Relaxed structures from a DFT study of the aqueous cleavage of the Si-H bond of Si(SiH3)3-H (a cluster model of silicon) by HF2⁻; 3 further explicit waters

They can include metastable forms and fragments. Learned potentials proposed many of the starting structures.

The reactants' complex (2 F, 17 H, 3 O and 4 Si atoms, charge -1, singlet), relaxed in B3LYP-D4 in a continuum of water:
26
pbc="F F F"
Si -2.162 0.47 1.397
Si -1.014 0.261 -0.637
Si -1.251 -1.924 -1.453
Si -1.914 1.771 -2.191
H 0.426 0.567 -0.439
F 3.443 -0.1 -0.902
F 2.313 -2.032 -0.452
O 1.432 0.757 2.733
O 1.106 -1.909 1.916
O 2.657 2.009 0.52
H -1.739 -0.575 2.365
H -3.621 0.311 1.15
H -1.937 1.807 2.007
H -2.67 -2.152 -1.837
H -0.403 -2.143 -2.654
H -0.885 -2.928 -0.419
H -3.357 1.478 -2.397
H -1.785 3.173 -1.711
H -1.223 1.661 -3.504
H 2.941 1.241 -0.034
H 1.293 -0.171 2.439
H 1.847 1.202 1.961
H 1.513 -1.981 1.017
H 0.175 -2.146 1.791
H 1.943 2.424 0.013
H 2.874 -1.068 -0.68

The products' complex (2 F, 17 H, 3 O and 4 Si atoms, charge -1, singlet), relaxed in B3LYP-D4 in a continuum of water:
26
pbc="F F F"
Si 1.753 1.538 -0.1
Si -0.402 1.029 -0.87
Si -0.635 -0.625 -2.516
Si -2.205 1.381 0.586
H -3.615 1.135 -2.557
F -0.625 2.414 -1.883
F -0.11 -0.623 0.347
O 0.24 -0.605 2.991
O 1.739 -2.519 0.025
O 2.699 -1.938 2.613
H 2.282 2.818 -0.653
H 2.721 0.468 -0.468
H 1.776 1.659 1.384
H -1.675 -1.62 -2.138
H 0.641 -1.372 -2.702
H -1.012 -0.068 -3.846
H -3.091 0.186 0.649
H -1.724 1.643 1.972
H -3.051 2.543 0.192
H 0.069 -0.57 2.019
H 1.048 -1.815 0.085
H 0.334 0.323 3.255
H -3.865 0.483 -2.254
H 2.32 -2.23 -0.695
H 1.895 -1.439 2.877
H 2.494 -2.197 1.688

An intermediate (2 F, 17 H, 3 O and 4 Si atoms, charge -1, singlet), relaxed in B3LYP-D4 in a continuum of water:
26
pbc="F F F"
Si -2.358 -0.896 0.769
Si -1.592 0.11 -1.202
Si -2.983 2.109 -0.754
Si 0.354 1.409 -1.083
H -2.305 -0.094 -2.496
F -0.582 -1.46 -1.677
F 3.434 -1.779 -0.814
O 3.709 0.183 1.086
O 1.248 -2.305 -0.058
O 1.288 -0.659 2.09
H -2.014 -0.019 1.925
H -1.82 -2.252 1.078
H -3.845 -1.016 0.755
H -2.889 3.151 -1.833
H -2.713 2.879 0.507
H -4.455 1.814 -0.679
H 1.64 0.712 -1.362
H 0.273 2.558 -2.031
H 0.459 1.997 0.283
H 2.438 -2.028 -0.507
H 4.466 -0.011 1.659
H 3.745 -0.497 0.378
H 0.55 -1.998 -0.704
H 1.142 -1.728 0.746
H 2.152 -0.257 1.823
H 0.657 0.077 2.102
